Relaxed structures: GaSb/In0.25Al0.6875Ga0.0625As on AlAs0.55Sb0.45(001)

Each layer is strained to the substrate's lattice, and an alloy is one quasirandom cell.

Bulk In0.25Al0.6875Ga0.0625As, strained in its (001) plane (11 Al, 16 As, 1 Ga and 4 In atoms), relaxed in r2SCAN+rVV10:
32
Lattice="8.3297 0 0 0 8.3297 0 0 0 11.2755" pbc="T T T"
Al 4.179 4.182 0.688
In 8.31 4.181 0.685
Al 4.178 8.314 0.681
In 8.308 8.313 0.68
As 2.178 4.265 2.117
As 2.186 8.23 2.092
As 6.133 0 2.176
As 6.147 4.165 2.201
In 2.129 2.069 3.549
Al 2.128 6.263 3.55
Al 6.201 6.262 3.55
Al 6.198 2.068 3.55
As 0 6.346 4.849
As 8.231 1.986 4.93
As 4.164 6.248 4.984
As 4.264 2.083 5.066
Al 4.181 4.179 6.373
In 8.313 4.183 6.363
Al 4.181 8.317 6.371
Al 8.313 8.315 6.357
As 2.095 8.327 7.723
As 2.188 4.166 7.806
As 6.139 4.173 7.839
As 6.237 8.317 7.753
Ga 2.133 2.066 9.136
Al 6.205 2.064 9.138
Al 2.134 6.263 9.132
Al 6.205 6.262 9.136
As 0.001 2.083 10.403
As 8.326 6.245 10.369
As 4.171 2.072 10.595
As 4.18 6.258 10.566

A superlattice of the two layers (16 Al, 24 As, 25 Ga, 7 In and 24 Sb atoms), relaxed in r2SCAN:
96
Lattice="8.3297 0 0 0 8.3297 0 0 0 35.8379" pbc="T T T"
Ga 4.185 4.186 0.828
Ga 8.306 4.183 0.775
Ga 4.185 8.307 0.828
Ga 8.306 8.307 0.766
Sb 2.068 4.165 2.349
Sb 2.066 8.329 2.346
Sb 6.259 4.189 2.398
Sb 6.262 8.305 2.394
Ga 2.075 2.081 3.922
Ga 6.253 2.081 3.931
Ga 2.075 6.248 3.922
Ga 6.255 6.248 3.982
Sb 0.002 2.082 5.508
Sb 4.162 2.081 5.497
Sb 0.016 6.247 5.525
Sb 4.15 6.247 5.514
Ga 0.005 0.004 7.083
Ga 4.161 0.003 7.081
Ga 0.004 4.161 7.084
Ga 4.161 4.161 7.081
Sb 2.08 0.002 8.657
Sb 6.25 -0.001 8.65
Sb 2.08 4.162 8.659
Sb 6.25 4.165 8.651
Ga 2.076 2.081 10.227
Ga 6.255 2.081 10.225
Ga 2.076 6.248 10.229
Ga 6.255 6.248 10.227
Sb 0.002 2.08 11.811
Sb 4.164 2.081 11.777
Sb 0.001 6.249 11.818
Sb 4.165 6.248 11.784
Ga 4.162 0.004 13.346
Ga 4.161 4.16 13.342
Ga 0.004 0.004 13.399
Ga 0.004 4.16 13.39
Sb 6.22 0.014 14.935
Sb 2.108 4.161 14.943
Sb 6.223 4.15 14.926
Sb 2.111 0.004 14.952
Ga 2.134 2.087 16.531
Ga 6.199 2.087 16.527
Ga 2.135 6.243 16.517
Ga 6.199 6.243 16.471
Sb -0.001 2.086 18.01
Sb 8.31 6.245 17.959
Sb 4.193 6.235 18.136
Sb 4.168 2.096 18.186
Al 4.187 4.189 19.802
In 8.3 4.189 19.778
Al 4.185 8.308 19.753
In 8.297 8.307 19.768
As 2.171 4.274 21.206
As 2.188 8.222 21.163
As 6.152 4.169 21.308
As 6.128 8.328 21.266
In 2.13 2.066 22.624
Al 6.197 2.065 22.641
Al 2.128 6.268 22.637
Al 6.201 6.267 22.645
As 0.002 6.351 23.931
As 8.234 1.984 24.008
As 4.261 2.084 24.145
As 4.163 6.25 24.067
Al 4.18 4.179 25.448
In 8.314 4.184 25.439
Al 4.18 8.318 25.447
Al 8.314 8.317 25.434
As 2.095 8.328 26.791
As 6.236 8.319 26.819
As 2.19 4.168 26.878
As 6.137 4.173 26.911
Ga 2.135 2.064 28.2
Al 6.204 2.062 28.203
Al 2.135 6.267 28.198
Al 6.204 6.266 28.2
As 8.326 6.249 29.422
As 0.001 2.08 29.457
As 4.181 6.268 29.629
As 4.171 2.063 29.659
Al 4.179 4.182 31.003
In 8.309 4.181 31.003
Al 4.177 8.314 31.037
In 8.308 8.313 31.01
As 2.181 4.264 32.421
As 2.172 8.23 32.439
As 6.149 0.001 32.522
As 6.142 4.163 32.505
In 2.115 2.086 33.874
Al 6.21 2.086 33.868
Al 2.115 6.243 33.867
Al 6.212 6.243 33.863
As 8.325 6.24 35.188
As 8.228 2.086 35.277
As 4.167 6.246 35.265
As 4.266 2.083 35.358
